Relaxed structures: F-43m AlSb(110) on R-3m TlSbTe2(10-14)

3 cells of AlSb(110) on 2 of TlSbTe2(10-14), with [1-10] along [1-210]; the film is strained by +2.0% and +0.6% in the plane and −0.6% along its normal. The learned potential PET-MAD placed the film on the substrate, for up to three pairs of terminations. DFT then relaxed up to 6 Å on each side of the interface, with the rest of the substrate held and the rest of the film rigid, and the same atoms of each slab alone.

The strained slab of F-43m AlSb(110) alone (33 Al and 33 Sb atoms), relaxed in r2SCAN+rVV10:
66
Lattice="4.4486 0 0 0 18.604 0 0 0 35.84" pbc="T T F"
Sb 4.422 2.691 6.875
Sb 4.422 8.892 6.873
Sb 4.422 15.092 6.873
Al 2.198 3.934 7.647
Al 2.198 10.133 7.644
Al 2.198 16.334 7.644
Al 4.43 1.326 9.175
Al 4.43 7.528 9.175
Al 4.43 13.728 9.175
Sb 2.205 5.998 9.291
Sb 2.204 12.199 9.288
Sb 2.205 18.399 9.288
Sb 4.427 2.848 11.407
Al 2.204 4.38 11.438
Sb 4.428 9.049 11.407
Al 2.204 10.582 11.437
Sb 4.428 15.25 11.407
Al 2.204 16.783 11.437
Al 4.425 1.295 13.586
Sb 2.198 5.968 13.586
Al 4.425 7.496 13.586
Sb 2.198 12.169 13.586
Al 4.425 13.698 13.586
Sb 2.198 18.371 13.586
Sb 4.423 2.867 15.753
Al 2.2 4.396 15.752
Sb 4.423 9.069 15.753
Al 2.2 10.597 15.752
Sb 4.423 15.27 15.753
Al 2.2 16.798 15.752
Al 4.425 1.295 17.919
Sb 2.198 5.968 17.919
Al 4.425 7.496 17.919
Sb 2.198 12.169 17.919
Al 4.425 13.698 17.919
Sb 2.198 18.371 17.919
Sb 4.423 2.867 20.086
Al 2.2 4.396 20.085
Sb 4.423 9.069 20.086
Al 2.2 10.597 20.085
Sb 4.423 15.27 20.086
Al 2.2 16.798 20.085
Al 4.425 1.295 22.252
Sb 2.198 5.968 22.252
Al 4.425 7.496 22.252
Sb 2.198 12.169 22.252
Al 4.425 13.698 22.252
Sb 2.198 18.371 22.252
Sb 4.428 2.847 24.433
Al 2.204 4.382 24.402
Sb 4.428 9.048 24.433
Al 2.204 10.583 24.402
Sb 4.428 15.25 24.433
Al 2.204 16.785 24.402
Sb 2.204 6 26.551
Sb 2.204 12.201 26.551
Sb 2.204 18.402 26.551
Al 4.43 1.328 26.666
Al 4.43 7.529 26.666
Al 4.43 13.73 26.666
Al 2.199 3.935 28.195
Al 2.199 10.136 28.195
Al 2.199 16.338 28.195
Sb 4.423 2.693 28.967
Sb 4.423 8.895 28.967
Sb 4.423 15.096 28.967
